Relaxed point defects in Y4Zr3O12 (P-1)

Each is one defect in a periodic cell, named by the atoms that it adds and removes. Nearby atoms may have rearranged, and its site needn't be the most stable one. Unless it was free, the lattice is the bulk crystal's, which may come from another functional.

O in place of one Zr atom (O49Y16Zr11, charge -6), loosely relaxed in r2SCAN:
76
Lattice="7.3678 -6.2965 0.0089 7.2941 1.2886 -6.3387 3.2408 11.2501 6.3526" pbc="T T T"
Y 11.774 -3.276 -5.423
O 10.11 -1.602 -5.219
O 7.612 0.315 -4.436
Zr 8.322 -1.681 -4.146
Y 11.537 -0.174 -3.832
O 11.37 -4.549 -3.644
O 12.303 -2.176 -3.562
O 10.387 1.858 -3.554
O 9.514 -0.746 -2.735
Y 14.869 1.214 -2.694
O 8.352 -3.141 -2.633
Y 9.522 -5.004 -2.467
Y 8.445 1.315 -2.493
O 8.836 5.78 -2.497
O 7.294 3.088 -2.386
O 13.666 3.105 -2.369
O 5.969 0.799 -1.966
Zr 5.277 2.848 -2.025
Zr 11.566 2.79 -1.992
O 12.229 0.84 -1.885
O 11.453 7.176 -1.862
O 10.701 -3.55 -1.207
O 9.75 2.782 -1.077
O 8.805 9.095 -1.092
O 5.736 4.529 -0.856
Y 8.072 4.574 -0.948
O 6.857 -1.809 -0.798
Y 14.468 4.458 -0.778
Y 9.17 -1.805 -0.744
O 12.136 4.392 -0.692
O 8.315 0.382 -0.51
O 1.945 0.461 -0.336
O 13.62 6.669 -0.329
O 7.2 6.804 -0.344
Zr 11.601 6.235 0.014
O 6.544 -4.438 0.129
Zr 5.251 6.249 0.053
Zr 6.384 0.067 0.227
O 4.351 -0.511 0.381
O 10.63 -0.473 0.397
O 5.531 2.067 0.392
O 15.976 5.601 0.446
O 9.632 5.83 0.402
O 11.975 1.9 0.688
O 11.032 8.115 0.772
Y 9.558 1.624 0.887
Y 3.373 1.727 0.858
Y 8.709 7.926 0.879
O 2.111 3.448 1.133
O 8.141 3.631 1.086
O 7.061 9.605 1.166
O 7.484 1.256 1.759
O 5.576 5.314 1.937
O 11.886 5.26 1.925
O 6.355 -0.936 2.017
Zr 6.48 2.971 2.149
Zr 12.581 3.264 2.087
Y 9.429 4.889 2.435
Y 3.205 4.774 2.472
Y 8.383 11.107 2.56
O 10.502 2.975 2.726
O 9.49 9.22 2.714
O 9.685 0.502 2.807
O 4.399 2.877 2.751
O 8.384 6.822 2.832
O 7.534 4.214 3.625
O 5.348 8.137 3.572
O 6.419 10.544 3.611
Y 6.446 6.213 3.86
O 10.414 5.708 4.301
Zr 3.294 7.822 4.262
Zr 9.568 7.761 4.521
O 7.609 7.805 5.196
O 3.876 9.395 5.516
Y 6.158 9.526 5.544
Zr 10.573 4.924 6.289

O in place of one Zr atom (O49Y16Zr11, charge +3, atomic moments summing to 0.9 μB), loosely relaxed in r2SCAN:
76
Lattice="7.3678 -6.2965 0.0089 7.2941 1.2886 -6.3387 3.2408 11.2501 6.3526" pbc="T T T"
O 14.156 -4.673 -6.033
O 13.996 -3.351 -5.757
Y 11.587 -3.235 -5.444
O 10.228 -1.499 -5.137
Zr 14.664 -1.566 -4.194
Zr 8.359 -1.496 -4.166
O 7.46 0.268 -4.095
Y 11.442 -0.042 -3.828
O 12.585 -1.995 -3.738
O 11.421 -4.421 -3.604
O 10.409 1.941 -3.585
O 8.408 5.685 -2.802
O 8.452 -2.969 -2.692
O 9.598 -0.573 -2.699
O 7.339 3.278 -2.729
O 13.67 3.274 -2.654
Y 9.488 -4.967 -2.471
Y 14.691 1.345 -2.471
Y 8.471 1.395 -2.493
Zr 5.223 2.948 -2.121
Zr 11.565 2.894 -2.097
O 11.273 7.151 -1.963
O 12.34 0.936 -1.923
O 5.944 0.992 -1.85
O 16.051 2.825 -1.166
O 10.766 -3.485 -1.127
O 9.758 2.884 -1.125
Y 9.188 -1.731 -0.858
Y 14.502 4.519 -0.911
O 5.831 4.396 -0.755
Y 8.141 4.596 -0.833
O 6.848 -1.921 -0.662
O 12.205 4.355 -0.716
O 8.237 0.499 -0.367
O 13.598 6.679 -0.374
O 7.216 6.769 -0.392
O 11.218 9.596 -0.159
O 2.601 0.091 -0.119
Zr 11.616 6.133 -0.081
Zr 6.356 0.041 -0.03
Zr 12.608 -0.023 0.014
O 4.022 -0.331 0.207
O 10.632 -0.5 0.374
O 9.643 5.877 0.387
O 16.169 5.961 0.379
O 11.065 8.299 0.568
Y 9.738 1.743 0.831
O 12.047 1.848 0.773
Y 8.626 8.005 0.841
O 5.727 1.799 0.863
Y 3.464 1.889 0.939
O 9.141 -2.872 1.134
O 8.148 3.451 1.114
O 14.506 3.537 1.134
O 6.465 -0.924 1.916
O 5.544 5.318 1.912
O 11.917 5.33 1.884
Zr 6.355 3.366 2.096
Zr 12.657 3.364 2.081
Y 3.113 4.938 2.445
Y 9.469 4.973 2.499
O 9.498 9.21 2.636
Y 8.43 11.163 2.604
O 9.363 0.584 2.72
O 10.527 3.029 2.734
O 4.217 3.068 2.735
O 8.299 6.896 2.735
O 7.542 4.352 3.576
O 6.416 10.565 3.629
O 5.252 8.2 3.652
Y 6.439 6.285 3.815
Zr 3.148 7.799 4.12
O 10.46 6.038 4.224
Zr 9.579 7.85 4.211
O 7.715 7.747 5.221
Y 6.099 9.247 5.435

O in place of one Zr atom (O49Y16Zr11, charge +1, atomic moments summing to 0.9 μB), loosely relaxed in r2SCAN:
76
Lattice="7.3678 -6.2965 0.0089 7.2941 1.2886 -6.3387 3.2408 11.2501 6.3526" pbc="T T T"
Y 11.827 -3.436 -5.548
O 10.27 -1.567 -5.118
Zr 14.743 -1.581 -4.182
Zr 8.42 -1.509 -4.179
O 7.541 0.257 -4.104
Y 11.516 -0.102 -3.88
O 12.694 -2.056 -3.832
O 11.398 -4.36 -3.576
O 10.414 1.894 -3.588
O 8.476 5.672 -2.762
O 8.451 -2.936 -2.684
O 9.663 -0.604 -2.688
O 13.676 3.242 -2.683
O 7.393 3.264 -2.708
Y 9.444 -4.913 -2.544
Y 8.491 1.354 -2.45
Y 14.732 1.35 -2.455
Zr 5.232 2.906 -2.148
Zr 11.583 2.886 -2.122
O 11.252 7.162 -1.987
O 12.356 0.935 -1.921
O 5.98 0.986 -1.879
O 16.058 2.828 -1.151
O 10.785 -3.536 -1.115
O 9.789 2.876 -1.115
Y 9.198 -1.743 -0.841
O 5.809 4.435 -0.832
O 12.198 4.398 -0.793
Y 8.136 4.575 -0.832
Y 14.56 4.601 -0.791
O 6.881 -1.928 -0.679
O 8.259 0.475 -0.364
O 7.221 6.754 -0.389
O 13.499 6.806 -0.416
O 1.587 0.558 -0.195
Zr 11.606 6.143 -0.095
O 11.214 9.613 -0.122
Zr 6.293 -0.013 -0.019
Zr 12.611 -0.017 0.005
O 4.241 -0.437 0.322
O 0.287 0.5 0.279
O 10.645 -0.498 0.367
O 9.627 5.871 0.399
O 7.077 -4.56 0.482
O 15.814 5.764 0.516
O 11.035 8.295 0.561
Y 9.722 1.722 0.836
O 5.741 1.824 0.808
O 12.024 1.829 0.834
Y 8.621 8.008 0.843
Y 3.471 1.741 0.893
O 1.854 3.433 1.146
O 8.13 3.44 1.117
O 7.056 9.677 1.179
O 11.94 5.308 1.848
O 5.532 5.305 1.911
O 6.588 -0.94 1.957
Zr 6.337 3.335 2.122
Zr 12.645 3.344 2.162
Y 3.139 4.918 2.426
Y 9.406 4.963 2.493
Y 8.448 11.2 2.476
O 9.512 9.215 2.599
O 9.386 0.586 2.732
O 4.216 3.014 2.677
O 8.235 6.908 2.712
O 10.504 3.039 2.773
O 7.503 4.36 3.597
O 6.376 10.641 3.715
Y 6.402 6.322 3.827
O 5.25 8.256 3.761
O 10.401 6.09 4.104
Zr 3.153 7.812 4.153
Zr 9.562 7.894 4.172
O 7.749 7.779 5.219
Y 6.205 9.346 5.558

O in place of one Zr atom (O49Y16Zr11, charge -1, atomic moments summing to 0.9 μB), loosely relaxed in r2SCAN:
76
Lattice="7.3678 -6.2965 0.0089 7.2941 1.2886 -6.3387 3.2408 11.2501 6.3526" pbc="T T T"
O 14.269 -2.974 -5.556
Y 11.733 -3.233 -5.391
O 10.157 -1.559 -5.236
O 14.943 -2.108 -4.727
O 7.593 0.368 -4.439
Zr 8.355 -1.625 -4.272
Y 11.596 -0.086 -3.847
O 11.381 -4.424 -3.574
O 12.401 -2.06 -3.551
O 10.402 1.873 -3.601
O 9.529 -0.655 -2.775
O 8.403 -3.056 -2.749
O 13.677 3.257 -2.693
O 8.709 5.767 -2.57
Y 9.53 -4.937 -2.459
Y 14.779 1.25 -2.505
Y 8.464 1.364 -2.482
O 7.299 3.145 -2.415
Zr 11.571 2.9 -2.121
O 5.971 0.86 -1.956
Zr 5.301 2.94 -2.049
O 12.295 0.932 -1.863
O 11.344 7.227 -1.918
O 10.728 -3.451 -1.055
O 9.802 2.826 -1.123
O 16.09 2.858 -1.11
Y 9.203 -1.697 -0.914
Y 8.124 4.56 -0.907
O 6.926 -1.851 -0.833
O 12.167 4.418 -0.777
Y 14.467 4.557 -0.843
O 5.798 4.443 -0.666
O 1.975 0.448 -0.383
O 8.32 0.48 -0.398
O 7.186 6.785 -0.336
O 13.549 6.759 -0.306
Zr 6.352 -0.022 0.036
Zr 5.244 6.258 0.047
Zr 11.566 6.25 0.029
O 4.349 -0.516 0.343
O 9.603 5.787 0.425
O 15.97 5.888 0.406
O 10.618 -0.612 0.458
O 5.73 1.924 0.628
O 10.986 8.136 0.729
Y 3.509 1.591 0.809
O 12 1.828 0.826
Y 8.673 7.975 0.83
Y 9.72 1.707 0.856
O 8.9 -3.126 1.107
O 14.441 3.437 1.135
O 8.149 3.42 1.156
O 6.473 -0.603 1.962
O 5.568 5.33 1.993
O 11.861 5.311 1.956
Zr 6.311 3.339 2.067
Zr 12.632 3.328 2.125
Y 9.41 4.916 2.484
Y 8.378 11.222 2.503
O 4.183 2.983 2.595
Y 3.117 4.929 2.589
O 9.485 9.302 2.648
O 9.431 0.642 2.771
O 10.542 3.037 2.762
O 8.348 6.908 2.766
O 7.526 4.361 3.613
O 6.454 10.613 3.595
O 5.351 8.223 3.673
Y 6.453 6.309 3.917
Zr 3.222 7.869 4.236
Zr 9.557 7.927 4.208
O 10.301 5.929 4.481
O 7.789 7.791 5.262
Y 6.19 9.513 5.489
O 3.856 9.353 5.627
Zr 3.291 11.117 6.287

O in place of one Zr atom (O49Y16Zr11, charge -3, atomic moments summing to 0.9 μB), loosely relaxed in r2SCAN:
76
Lattice="7.3678 -6.2965 0.0089 7.2941 1.2886 -6.3387 3.2408 11.2501 6.3526" pbc="T T T"
Y 11.764 -3.217 -5.45
O 10.12 -1.536 -5.211
O 8.437 3.703 -4.678
O 7.607 0.403 -4.43
Zr 8.318 -1.62 -4.194
Y 11.601 -0.086 -3.865
O 11.392 -4.429 -3.612
O 12.413 -2.058 -3.593
O 10.46 1.868 -3.558
O 8.391 -3.054 -2.658
O 9.531 -0.644 -2.737
O 13.695 3.233 -2.665
Y 9.529 -4.94 -2.482
Y 14.783 1.227 -2.483
Y 8.482 1.398 -2.501
O 8.746 5.791 -2.487
O 7.277 3.117 -2.307
Zr 5.268 2.942 -2.087
Zr 11.592 2.885 -2.072
O 5.908 0.863 -1.938
O 12.335 0.91 -1.863
O 11.337 7.262 -1.9
O 10.73 -3.458 -1.094
O 9.802 2.84 -1.11
O 16.075 2.804 -1.089
Y 9.177 -1.68 -0.874
Y 8.098 4.556 -0.881
O 6.914 -1.774 -0.849
O 12.184 4.429 -0.767
Y 14.483 4.532 -0.822
O 5.746 4.48 -0.71
O 1.959 0.486 -0.391
O 8.287 0.52 -0.408
O 7.191 6.777 -0.27
O 13.57 6.757 -0.344
Zr 6.31 0.001 0.034
Zr 5.239 6.269 0.047
Zr 11.584 6.272 0.024
O 6.536 -4.372 0.078
O 4.315 -0.501 0.349
O 15.946 5.701 0.425
O 9.62 5.792 0.426
O 10.61 -0.546 0.465
O 11.978 1.871 0.745
O 5.673 1.954 0.67
Y 3.419 1.656 0.847
O 11.01 8.138 0.77
Y 9.702 1.695 0.854
Y 8.706 7.976 0.907
O 7.059 9.667 1.138
O 8.112 3.409 1.153
O 1.856 3.484 1.201
O 11.912 5.308 1.896
O 6.455 -0.566 1.973
O 5.554 5.324 1.992
Zr 6.293 3.32 2.11
Zr 12.616 3.33 2.1
Y 9.407 4.907 2.464
Y 8.371 11.175 2.524
Y 3.124 4.957 2.61
O 4.205 3.004 2.703
O 10.515 3.019 2.691
O 9.493 9.29 2.695
O 9.402 0.644 2.773
O 8.379 6.877 2.831
O 7.515 4.35 3.622
O 5.301 8.217 3.622
O 6.422 10.603 3.588
Y 6.437 6.333 3.908
Zr 3.205 7.925 4.247
O 10.426 5.772 4.268
Zr 9.568 7.78 4.444
O 7.626 7.876 5.18
O 3.78 9.427 5.538
Y 6.087 9.55 5.512
Zr 10.572 5.004 6.306

O in place of one Zr atom (O49Y16Zr11, charge -5, atomic moments summing to 0.9 μB), loosely relaxed in r2SCAN:
76
Lattice="7.3678 -6.2965 0.0089 7.2941 1.2886 -6.3387 3.2408 11.2501 6.3526" pbc="T T T"
Y 11.792 -3.266 -5.446
O 10.114 -1.589 -5.213
O 7.605 0.321 -4.435
Zr 8.312 -1.68 -4.155
Y 11.484 -0.157 -3.822
O 11.413 -4.491 -3.622
O 12.392 -2.106 -3.611
O 10.39 1.865 -3.56
O 9.523 -0.744 -2.746
O 8.341 -3.132 -2.631
Y 9.526 -4.992 -2.472
Y 14.938 1.232 -2.546
Y 8.466 1.326 -2.515
O 8.847 5.768 -2.454
O 7.287 3.076 -2.38
O 13.667 3.109 -2.362
O 5.959 0.795 -1.953
Zr 11.568 2.787 -1.974
Zr 5.281 2.873 -2.029
O 12.224 0.838 -1.883
O 11.448 7.176 -1.866
O 10.695 -3.516 -1.215
O 9.751 2.778 -1.068
O 8.795 9.066 -1.095
Y 8.081 4.539 -0.921
O 5.744 4.553 -0.882
O 6.834 -1.788 -0.811
Y 14.464 4.473 -0.773
Y 9.16 -1.801 -0.736
O 12.138 4.392 -0.689
O 8.32 0.399 -0.539
O 1.96 0.462 -0.347
O 13.61 6.674 -0.326
O 7.201 6.807 -0.327
Zr 11.592 6.231 0.018
O 6.569 -4.423 0.116
Zr 6.357 0.097 0.082
Zr 5.243 6.245 0.058
O 5.527 2.107 0.342
O 4.374 -0.519 0.399
O 10.623 -0.477 0.408
O 15.971 5.631 0.442
O 9.622 5.8 0.427
O 11.96 1.898 0.686
Y 3.37 1.741 0.847
O 11.02 8.112 0.769
Y 9.564 1.593 0.89
Y 8.71 7.922 0.908
O 2.099 3.45 1.136
O 8.137 3.516 1.108
O 7.066 9.616 1.164
O 7.348 1.113 1.751
O 5.576 5.28 1.93
O 11.896 5.266 1.927
O 6.467 -0.954 2.03
Zr 12.582 3.271 2.083
Zr 6.439 2.957 2.165
Y 9.418 4.862 2.446
Y 3.192 4.774 2.483
Y 8.379 11.115 2.538
O 4.39 2.865 2.746
O 10.512 2.965 2.723
O 9.484 9.231 2.708
O 9.66 0.511 2.825
O 8.386 6.811 2.843
O 7.516 4.202 3.613
O 5.357 8.146 3.578
O 6.428 10.564 3.605
Y 6.437 6.208 3.862
O 10.414 5.702 4.294
Zr 3.308 7.826 4.268
Zr 9.564 7.752 4.501
O 7.614 7.804 5.191
O 3.878 9.391 5.527
Y 6.161 9.527 5.534
Zr 10.583 4.933 6.286

Y in place of one O atom (O47Y17Zr12, charge +1, atomic moments summing to 1.7 μB), loosely relaxed in r2SCAN:
76
Lattice="7.3678 -6.2965 0.0089 7.2941 1.2886 -6.3387 3.2408 11.2501 6.3526" pbc="T T T"
Y 11.758 -3.297 -5.451
O 14.03 -3.296 -5.278
O 10.196 -1.579 -5.205
O 7.56 0.309 -4.38
Zr 8.367 -1.68 -4.257
Zr 14.575 -1.597 -4.002
Y 11.491 -0.069 -3.865
O 11.447 -4.392 -3.551
O 10.431 1.893 -3.578
O 12.479 -1.991 -3.503
O 9.55 -0.557 -2.843
O 8.426 -3.033 -2.673
O 13.683 3.226 -2.707
O 8.539 5.638 -2.743
Y 9.585 -5.005 -2.615
Y 8.467 1.427 -2.542
Y 14.805 1.354 -2.473
O 7.291 3.254 -2.493
Zr 11.589 2.899 -2.08
Zr 5.23 2.902 -1.97
O 5.986 0.903 -1.913
O 12.332 0.914 -1.886
O 11.299 7.193 -1.913
O 16.083 2.824 -1.135
O 9.771 2.864 -1.141
O 10.688 -3.453 -1.047
Y 9.379 -1.371 -0.918
O 6.963 -1.858 -0.796
O 12.179 4.4 -0.77
Y 14.454 4.517 -0.84
Y 8.161 4.563 -0.788
O 5.808 4.411 -0.629
O 1.964 0.447 -0.386
O 8.321 0.56 -0.426
O 7.262 6.761 -0.4
Y 8.231 -3.822 -0.33
O 13.557 6.74 -0.334
Zr 6.368 -0.039 -0.014
Zr 11.585 6.236 0.006
Zr 5.316 6.312 0.039
Zr 10.471 12.34 0.061
O 4.391 -0.514 0.364
O 15.879 5.705 0.406
O 9.622 5.765 0.417
O 10.699 -0.439 0.467
O 5.803 1.867 0.694
O 12.039 1.882 0.744
Y 8.711 7.975 0.812
O 11.024 8.08 0.774
Y 3.586 1.606 0.883
Y 9.752 1.75 0.873
O 7.086 9.674 1.13
O 8.17 3.441 1.171
O 11.885 5.274 1.942
O 6.569 -0.931 1.982
O 5.562 5.346 1.978
Zr 12.661 3.292 2.112
Zr 6.33 3.362 2.093
Y 3.165 4.934 2.507
Y 9.43 4.919 2.523
Y 8.391 11.188 2.496
O 9.493 9.294 2.583
O 4.237 3.001 2.651
O 10.543 3.014 2.739
O 8.282 6.872 2.701
O 9.418 0.603 2.76
O 7.514 4.339 3.608
O 6.502 10.586 3.595
O 5.336 8.209 3.662
Y 6.417 6.294 3.903
Zr 9.41 7.939 4.117
Zr 3.242 7.879 4.236
O 10.257 5.957 4.512
O 7.725 7.813 5.229
Y 6.143 9.521 5.513
O 3.86 9.278 5.67

Y in place of one O atom (O47Y17Zr12, charge +3), loosely relaxed in r2SCAN:
76
Lattice="7.3678 -6.2965 0.0089 7.2941 1.2886 -6.3387 3.2408 11.2501 6.3526" pbc="T T T"
Y 11.783 -3.282 -5.479
O 14.157 -3.241 -5.368
O 10.197 -1.581 -5.203
O 7.544 0.3 -4.383
Zr 8.37 -1.684 -4.274
Zr 14.592 -1.599 -3.99
Y 11.497 -0.073 -3.862
O 11.439 -4.364 -3.559
O 12.515 -2.009 -3.552
O 10.428 1.891 -3.587
O 9.556 -0.559 -2.829
O 8.537 5.621 -2.756
O 8.404 -3.039 -2.67
O 13.678 3.23 -2.671
Y 8.474 1.432 -2.545
Y 14.801 1.361 -2.479
O 7.283 3.26 -2.509
Zr 11.586 2.891 -2.062
Zr 5.239 2.909 -1.982
O 5.959 0.905 -1.891
O 12.322 0.898 -1.891
O 11.298 7.193 -1.924
O 9.754 2.849 -1.145
O 16.086 2.84 -1.134
O 10.66 -3.44 -1.005
Y 9.412 -1.357 -0.92
O 12.166 4.409 -0.768
Y 14.438 4.522 -0.83
Y 8.166 4.559 -0.78
O 7.02 -1.977 -0.699
O 5.787 4.393 -0.638
O 8.317 0.522 -0.454
Y 8.357 -3.797 -0.39
O 7.26 6.755 -0.411
O 1.889 0.515 -0.334
O 13.551 6.76 -0.323
Zr 6.374 -0.062 -0.006
Zr 11.57 6.239 -0.013
Zr 5.32 6.312 0.039
Zr 10.45 12.271 0.08
O 4.382 -0.508 0.349
O 15.877 5.744 0.426
O 9.609 5.777 0.416
O 10.697 -0.434 0.474
O 12.028 1.886 0.723
O 5.858 1.798 0.762
Y 8.698 7.983 0.791
O 11.012 8.082 0.793
Y 3.661 1.597 0.907
Y 9.738 1.745 0.871
O 7.086 9.687 1.146
O 8.17 3.45 1.177
O 11.855 5.262 1.931
O 6.565 -0.957 1.985
O 5.56 5.342 1.979
Zr 12.644 3.274 2.099
Zr 6.345 3.358 2.126
Y 3.18 4.931 2.512
Y 9.419 4.9 2.5
Y 8.369 11.19 2.511
O 4.241 2.989 2.641
O 9.476 9.305 2.609
O 10.535 3.013 2.737
O 8.292 6.879 2.711
O 9.42 0.595 2.763
O 7.517 4.347 3.619
Y 12.818 6.242 3.625
O 6.473 10.615 3.607
O 5.331 8.215 3.661
Y 6.391 6.288 3.902
Zr 9.368 7.938 4.07
Zr 3.227 7.873 4.219
O 10.244 6.048 4.58
O 7.723 7.849 5.212
Y 6.142 9.515 5.505
O 3.864 9.278 5.683

Y in place of one O atom (O47Y17Zr12, charge +5), loosely relaxed in r2SCAN:
76
Lattice="7.3678 -6.2965 0.0089 7.2941 1.2886 -6.3387 3.2408 11.2501 6.3526" pbc="T T T"
Y 11.696 -3.335 -5.499
O 10.137 -1.624 -5.228
O 7.567 0.336 -4.415
Zr 14.541 -1.931 -4.208
Zr 8.318 -1.634 -4.24
Y 11.482 -0.12 -3.927
O 11.429 -4.39 -3.575
O 12.56 -2.039 -3.627
O 10.371 1.824 -3.57
O 9.616 -0.673 -2.844
O 8.457 5.671 -2.835
O 7.362 3.144 -2.646
O 13.636 3.22 -2.629
Y 9.477 -5.011 -2.497
O 8.34 -2.994 -2.498
Y 8.465 1.211 -2.472
Y 14.687 1.349 -2.22
Zr 5.27 2.836 -2.093
Zr 11.532 2.796 -2.131
O 12.407 0.84 -1.962
O 6.024 0.878 -2.007
O 11.353 7.457 -1.714
O 11.698 4.769 -1.318
O 9.686 2.725 -1.162
Y 9.641 -1.874 -1.109
O 3.488 2.652 -1.143
O 16.039 2.798 -1.098
O 5.75 4.448 -0.78
Y 8.111 4.536 -0.824
Y 14.49 4.568 -0.843
O 8.093 -0.054 -0.526
O 1.913 0.444 -0.413
O 13.553 6.666 -0.367
O 7.21 6.716 -0.255
Zr 6.077 0.149 -0.107
Zr 5.236 6.259 0.053
Zr 11.572 6.297 0.136
O 4.265 -0.5 0.347
O 10.586 -0.321 0.311
O 9.583 5.754 0.375
O 15.917 5.751 0.366
O 12.097 2.034 0.534
O 6.716 -4.383 0.593
O 5.744 1.901 0.593
Y 3.287 1.659 0.848
Y 9.925 1.938 0.854
Y 8.678 7.996 0.893
O 10.945 8.059 0.947
O 9.044 -2.876 0.973
O 8.119 3.382 1.115
O 7.105 9.717 1.113
Y 8.736 -0.785 1.418
O 6.587 -1.106 1.685
O 11.938 5.243 1.88
Zr 6.323 3.321 2.13
O 5.432 5.263 2.064
Zr 12.723 3.303 2.151
Y 8.363 11.174 2.443
O 4.239 2.81 2.516
Y 9.394 4.877 2.451
O 10.588 3.029 2.668
O 9.396 0.652 2.785
O 8.341 6.847 2.781
O 9.458 9.279 2.813
Y 3.466 4.628 3.284
O 7.498 4.324 3.565
O 5.346 8.22 3.645
O 6.478 10.619 3.608
Y 6.424 6.321 3.925
Zr 9.499 7.716 4.174
O 10.32 5.802 4.335
Zr 3.206 7.991 4.265
O 7.805 7.867 5.242
Y 6.086 9.498 5.495
O 3.802 9.33 5.672
Zr 10.581 4.905 6.323

Y in place of one O atom (O47Y17Zr12, charge -1), loosely relaxed in r2SCAN:
76
Lattice="7.3678 -6.2965 0.0089 7.2941 1.2886 -6.3387 3.2408 11.2501 6.3526" pbc="T T T"
Y 11.732 -3.306 -5.432
O 13.928 -3.238 -5.296
O 10.189 -1.583 -5.212
O 7.558 0.318 -4.348
Zr 8.364 -1.673 -4.244
Zr 14.6 -1.607 -4.043
Y 11.503 -0.09 -3.856
O 10.486 1.877 -3.557
O 11.435 -4.409 -3.537
O 12.45 -1.999 -3.446
O 9.548 -0.544 -2.86
O 8.456 -3.015 -2.676
O 13.697 3.226 -2.715
O 8.558 5.657 -2.717
Y 9.574 -5.005 -2.571
Y 8.478 1.454 -2.572
Y 14.807 1.338 -2.47
O 7.278 3.245 -2.467
Zr 11.611 2.9 -2.077
Zr 5.226 2.886 -1.95
O 5.976 0.896 -1.9
O 12.354 0.918 -1.867
O 11.287 7.193 -1.912
O 16.08 2.814 -1.141
O 9.791 2.885 -1.142
O 10.694 -3.443 -1.016
O 6.876 -1.821 -0.919
Y 9.357 -1.383 -0.922
Y 14.483 4.528 -0.834
Y 8.15 4.562 -0.802
O 12.205 4.387 -0.748
O 5.821 4.402 -0.585
O 2.028 0.41 -0.445
O 8.326 0.587 -0.438
O 13.55 6.733 -0.353
O 7.264 6.758 -0.391
Y 8.231 -3.833 -0.295
Zr 6.406 -0.076 0.026
Zr 11.584 6.235 -0.002
Zr 5.317 6.302 0.047
Zr 10.499 12.434 0.098
O 4.407 -0.545 0.378
O 10.703 -0.433 0.448
O 15.862 5.706 0.427
O 9.626 5.757 0.412
O 5.795 1.864 0.703
O 12.038 1.877 0.749
Y 8.722 7.973 0.809
O 11.036 8.071 0.766
Y 3.559 1.573 0.879
Y 9.755 1.751 0.867
O 7.084 9.657 1.113
O 8.175 3.44 1.169
O 11.882 5.279 1.943
O 6.537 -0.924 2.015
O 5.556 5.345 1.982
Zr 12.667 3.305 2.102
Zr 6.322 3.355 2.075
Y 3.125 4.92 2.48
Y 9.436 4.934 2.531
O 9.496 9.279 2.545
Y 8.412 11.193 2.504
O 9.407 0.613 2.746
O 4.245 3.01 2.672
O 10.544 3.022 2.73
O 8.259 6.862 2.673
O 7.521 4.338 3.604
O 5.336 8.2 3.636
O 6.51 10.562 3.571
Y 6.418 6.294 3.895
Zr 9.411 7.938 4.128
Zr 3.253 7.898 4.243
O 10.267 5.982 4.499
O 7.701 7.786 5.214
Y 6.135 9.529 5.509
O 3.852 9.291 5.644

Y in place of one O atom (O47Y17Zr12, charge -3), loosely relaxed in r2SCAN:
76
Lattice="7.3678 -6.2965 0.0089 7.2941 1.2886 -6.3387 3.2408 11.2501 6.3526" pbc="T T T"
Zr 7.282 1.269 -6.184
O 13.732 -3.088 -5.46
Y 11.657 -3.309 -5.415
O 10.16 -1.57 -5.219
O 7.508 0.295 -4.314
Zr 8.337 -1.665 -4.242
Zr 14.646 -1.658 -4.024
Y 11.542 -0.119 -3.867
O 11.413 -4.425 -3.525
O 10.564 1.842 -3.535
O 12.421 -2.022 -3.37
O 9.549 -0.541 -2.884
O 8.456 -3.027 -2.726
O 13.722 3.226 -2.736
O 8.645 5.643 -2.681
Y 9.547 -5.002 -2.562
Y 8.535 1.489 -2.649
Y 14.8 1.287 -2.484
O 7.263 3.23 -2.434
Zr 11.654 2.906 -2.097
O 5.92 0.879 -1.882
O 12.398 0.921 -1.86
Zr 5.214 2.862 -1.911
O 11.283 7.192 -1.921
O 9.826 2.903 -1.156
O 16.059 2.795 -1.136
O 10.678 -3.42 -1.017
O 6.929 -1.813 -0.923
Y 9.344 -1.384 -0.929
O 12.221 4.395 -0.762
Y 14.509 4.531 -0.837
Y 8.153 4.556 -0.811
O 2.069 0.406 -0.478
O 8.324 0.629 -0.483
O 5.837 4.336 -0.462
O 7.282 6.741 -0.376
O 13.533 6.723 -0.373
Y 8.298 -3.815 -0.237
Zr 6.431 -0.084 0.04
Zr 11.569 6.237 -0.023
Zr 5.328 6.29 0.045
O 4.412 -0.571 0.368
O 10.707 -0.389 0.394
O 9.629 5.757 0.424
O 15.852 5.712 0.452
O 5.799 1.83 0.734
O 11.016 8.099 0.715
O 12.059 1.869 0.765
Y 8.713 7.972 0.826
Y 3.525 1.554 0.881
Y 9.761 1.749 0.851
O 7.079 9.652 1.107
O 8.202 3.435 1.173
O 11.887 5.284 1.917
O 6.523 -0.939 1.989
Zr 6.321 3.367 2.033
O 5.549 5.369 1.998
Zr 12.659 3.305 2.109
Y 3.11 4.921 2.442
Y 9.447 4.941 2.549
Y 8.403 11.188 2.514
O 9.473 9.257 2.574
O 9.4 0.629 2.743
O 4.253 3.012 2.65
O 10.55 3.022 2.729
O 8.264 6.847 2.686
O 7.529 4.342 3.602
O 5.328 8.204 3.645
O 6.498 10.557 3.563
Y 6.413 6.297 3.892
Zr 9.416 7.919 4.191
Zr 3.248 7.903 4.267
O 10.33 5.967 4.49
O 7.654 7.793 5.2
Y 6.112 9.541 5.506
O 3.817 9.332 5.642
